Relaxed surfaces of BaNb2O6 (C2/m)

Miller indices refer to the conventional cell with roughly a = 9.9 Å, b = 3.9 Å, c = 7.8 Å, beta = 111.9°. A slab's termination, or an adsorbate's site, needn't be the most stable one. Unless it was free, the lattice is the bulk crystal's, which may come from another functional.

A (110) slab (3 Ba, 6 Nb and 18 O atoms), relaxed in r2SCAN:
27
Lattice="5.3273 0 0 -2.6095 7.3669 0 0 0 25.2292" pbc="T T F"
O -1.775 6.354 7.752
O 2.597 3.59 8.026
Nb -1.283 4.882 8.629
O -0.215 2.985 8.701
Ba 4.13 0.458 8.869
O 0.463 5.383 9.115
Nb 1.431 3.432 9.495
O 1.966 1.779 10.07
O 3.002 4.87 10.211
O 1.904 7.121 11.425
O 0.938 4.051 11.516
Nb 2.473 5.527 12.098
Ba 2.458 1.058 12.615
O 3.477 3.516 12.563
O -1.17 5.968 12.666
Nb -0.166 3.957 13.131
O 1.369 5.433 13.714
O 0.402 2.363 13.805
O -0.695 4.614 15.019
O 2.95 0.338 15.159
Nb 0.876 6.052 15.735
O 1.844 4.101 16.114
Ba 0.787 1.659 16.361
O 2.522 6.499 16.528
Nb 3.59 4.602 16.6
O -0.29 5.894 17.203
O 4.081 3.13 17.477

A (51-4) slab (7 Ba, 14 Nb and 42 O atoms), relaxed in r2SCAN with the first 23 atoms held:
63
Lattice="9.5734 0 0 4.6393 9.7847 0 0 0 26.7184" pbc="T T F"
O 11.422 7.507 11.494
O 4.672 7.126 11.592
Ba 0 0 11.852
O 9.54 2.658 12.111
O 2.791 2.278 12.21
O 8.665 7.374 12.422
Nb 10.964 3.717 12.479
Nb 10.428 8.766 12.732
O 3.153 5.108 12.789
O 4.388 0.42 13.001
O 7.212 0.039 13.1
Ba 7.179 2.698 13.359
O 7.145 5.356 13.619
O 9.969 4.975 13.717
O 1.631 0.287 13.93
Nb 8.569 6.414 13.986
Nb 3.394 1.678 14.239
O 10.331 7.806 14.296
O 1.993 3.117 14.509
O 4.817 2.737 14.607
Ba 4.784 5.395 14.867
O 4.751 8.054 15.126
O 7.575 7.673 15.225
O 8.558 1.384 6.937
Nb 7.41 0.96 8.181
O 11.141 9.009 8.157
O 6.225 2.468 8.257
Ba 9.451 3.647 9.163
O 9.335 6.68 9.156
O 12.198 6.672 9.327
O 3.832 2.031 9.522
Nb 10.716 7.771 9.543
O 8.399 1.127 9.704
Nb 5.576 3.311 9.876
O 4.441 4.818 10.082
O 7.173 4.243 10.158
Ba 7.038 6.852 10.498
O 9.814 9.279 10.698
O 6.991 9.607 10.655
O 11.084 4.603 10.866
Nb 3.75 0.933 10.97
Nb 3.314 6.007 11.151
O 5.584 2.267 11.364
O 8.774 3.128 15.354
Nb 6.109 9.173 15.567
Nb 10.607 4.462 15.748
O 3.273 0.792 15.853
O 9.183 5.901 16.021
O 12.005 5.572 16.063
Ba 11.959 8.328 16.221
O 0.343 0.577 16.636
O 7.184 1.152 16.561
Nb 8.781 2.085 16.842
O 5.958 4.268 17.014
O 10.525 3.364 17.196
Nb 8.28 7.409 17.176
O 6.799 8.508 17.391
Ba 4.907 1.748 17.555
O 9.662 8.5 17.562
O 8.132 2.927 18.462
Nb 6.947 4.435 18.537
O 7.855 6.171 18.562
O 5.799 4.011 19.781

A (100) slab (6 Ba, 12 Nb and 36 O atoms), relaxed in r2SCAN:
54
Lattice="7.819 0 0 0 7.8523 0 0 0 29.5997" pbc="T T F"
O 7.812 4.636 8.054
O 3.923 4.888 8.18
Ba 7.807 7.16 8.412
O 1.946 0.249 9.631
O 5.872 0.233 9.685
O 1.958 3.44 9.726
Nb 0.006 3.981 9.7
Nb 3.909 4.111 9.724
O 5.866 3.452 9.756
O 0 2.028 10.515
O 3.912 2.09 10.635
O 0.013 5.509 10.701
Nb 1.99 1.579 10.817
Nb 5.835 1.59 10.841
O 3.896 5.374 11.03
O 1.958 0.673 12.432
O 1.848 3.223 12.441
O 5.863 0.691 12.461
O 5.967 3.239 12.476
Ba 1.95 5.883 12.732
Ba 5.87 5.908 12.678
Nb 1.947 2.282 14.005
Nb 5.871 2.286 14.032
O 0 1.823 14.314
O 3.909 1.829 14.257
O 3.927 6.475 14.411
O 7.801 6.456 14.467
O 1.973 3.717 15.133
O 5.846 3.698 15.189
O 1.954 0.497 15.286
O 5.864 0.492 15.343
Nb 0.007 0.039 15.594
Nb 3.903 0.035 15.567
Ba 0.004 4.29 16.867
Ba 3.903 4.265 16.922
O 3.911 1.629 17.138
O 3.807 6.934 17.124
O 7.815 1.648 17.168
O 0.107 6.95 17.159
O 5.878 4.799 18.57
Nb 3.939 0.731 18.759
Nb 7.784 0.742 18.783
O 1.942 4.664 18.899
O 5.861 0.231 18.965
O 1.955 0.293 19.085
O 3.908 6.721 19.844
O 3.901 2.088 19.915
Nb 5.865 6.063 19.876
Nb 1.949 6.192 19.899
O 7.816 6.733 19.873
O 0.009 2.072 19.969
Ba 1.967 3.013 21.188
O 5.851 5.285 21.419
O 1.962 5.537 21.545

A (10-1) slab (3 Ba, 6 Nb and 18 O atoms), relaxed in r2SCAN:
27
Lattice="3.9095 0 0 0 10.0985 0 0 0 25.2053" pbc="T T F"
O 0 2.243 7.916
O 1.955 0.147 8.071
Nb 0 0.196 8.564
O 0 4.973 8.843
O 0 8.485 8.993
Ba 1.955 6.811 9.208
Nb 0 3.259 9.416
O 1.955 3.203 9.994
O 0 0.988 10.187
O 1.955 5.634 11.495
O 0 3.469 11.634
Nb 1.955 3.477 12.146
O 1.955 8.273 12.288
Ba 0 0 12.603
O 1.955 1.826 12.917
Nb 1.955 6.621 13.059
O 0 6.63 13.571
O 1.955 4.464 13.71
O 0 9.11 15.018
O 1.955 6.895 15.211
Nb 0 6.839 15.789
Ba 1.955 3.288 15.997
O 0 1.614 16.212
O 0 5.126 16.362
Nb 0 9.903 16.641
O 1.955 9.952 17.134
O 0 7.855 17.289

A (201) slab (4 Ba, 8 Nb and 24 O atoms), relaxed in r2SCAN:
36
Lattice="3.9095 0 0 1.9548 10.7319 0 0 0 29.0298" pbc="T T F"
O 1.955 6.257 8.022
O 1.955 0.96 8.665
O 1.955 9.561 9.204
Nb 1.955 7.318 9.412
O 3.91 7.921 9.374
Ba 1.955 3.522 9.517
Nb 3.91 10.126 9.521
O 1.955 5.841 10.601
O 3.91 3.311 11.195
O 3.91 10.629 11.246
O 1.955 8.129 11.634
Nb 1.955 6.594 12.604
O 3.91 6.034 12.732
Nb 3.91 3.855 12.96
O 1.955 4.356 12.993
Ba 1.955 10.357 13.063
O 3.91 2.264 13.867
O 1.955 7.397 14.255
O 3.91 10.068 14.774
O 3.91 4.47 15.163
O 1.955 2.377 16.037
Ba 3.91 7.108 15.966
Nb 3.91 2.879 16.07
O 3.91 0.699 16.298
Nb 1.955 0.14 16.426
O 3.91 9.337 17.396
O 3.91 3.422 17.835
O 1.955 6.836 17.784
O 1.955 0.892 18.428
Ba 1.955 3.211 19.513
Nb 1.955 7.34 19.508
Nb 3.91 10.147 19.618
O 1.955 9.544 19.655
O 3.91 7.904 19.825
O 1.955 5.773 20.365
O 1.955 0.477 21.008

A (001) slab (4 Ba, 8 Nb and 24 O atoms), relaxed in r2SCAN:
36
Lattice="5.3273 0 0 -2.4582 7.2736 0 0 0 30.3771" pbc="T T F"
Ba 2.866 7.183 8.321
O -0.63 2.188 8.973
O 0.622 6.208 8.984
O 2.47 3.318 10.301
O -1.541 6.806 10.456
Nb 4.097 2.61 10.632
Nb 0.203 6.217 10.761
O -0.129 4.268 11.037
O 3.731 0.623 11.092
O 0.457 1.921 11.95
O 1.817 5.591 12.049
Nb 1.525 3.582 12.332
Nb 0.045 0.014 12.429
O 3.203 2.937 12.702
O -0.739 6.612 12.802
O 0.919 3.782 14.034
O 4.726 0.298 14.093
Ba 4.047 2.64 15.181
Ba 0.365 6.126 15.196
O 2.144 1.195 16.285
O 3.493 4.984 16.343
O -0.177 2.154 17.575
O 1.209 5.829 17.675
Nb 1.498 1.479 17.948
Nb 2.887 5.184 18.045
O 2.595 3.176 18.328
O -1.373 6.846 18.427
O 3.139 0.87 19.285
O -0.786 4.498 19.34
Nb 4.209 2.55 19.616
Nb 0.314 6.156 19.745
O 0.626 1.96 19.921
O 1.942 5.448 20.076
O 3.79 2.558 21.393
O -0.286 6.579 21.405
Ba 1.546 1.584 22.056

A (311) slab (5 Ba, 10 Nb and 30 O atoms), relaxed in r2SCAN with the first 19 atoms held:
45
Lattice="7.6778 0 0 -1.1003 8.7024 0 0 0 27.5327" pbc="T T F"
Ba 3.411 5.515 11.653
Nb 6.356 0.361 11.943
O 5.825 4.474 12.127
O 2.728 3.032 12.308
O -0.171 2.185 12.38
O 5.108 1.522 13.04
O 2.208 0.675 13.111
O 5.689 7.935 13.292
Nb 6.259 3.346 13.476
Ba 0.425 6.894 13.766
Nb 3.369 1.74 14.057
O 2.839 5.853 14.24
O -0.258 4.411 14.421
O 4.52 3.564 14.493
O 6.9 2.053 15.225
O 2.122 2.9 15.153
O 3.803 0.612 15.406
Nb 3.273 4.725 15.589
Ba 5.117 8.273 15.88
O 4.811 0.703 7.799
O -0.569 6.57 8.968
O 2.302 7.27 9.231
Nb 4.444 0.322 9.436
Ba 6.635 4.05 9.641
Nb 0.571 7.475 9.996
O 2.658 0.831 10.123
O 1.177 3.171 10.061
O 5.535 1.605 10.353
O 4.337 7.827 10.862
O 0.417 0.14 10.971
Nb 1.563 1.973 11.341
O 0.864 6.286 11.345
Nb 0.388 3.113 16.192
O -0.014 7.502 16.187
O 1.534 4.946 16.562
O 4.191 5.961 16.671
O 4.093 3.481 17.18
O 6.97 4.254 17.41
O 0.774 1.914 17.472
Nb 0.28 6.313 17.537
Ba 2.994 1.035 17.892
Nb 5.184 4.764 18.096
O 6.226 6.517 18.302
O 1.42 7.217 18.565
O 4.818 4.382 19.733
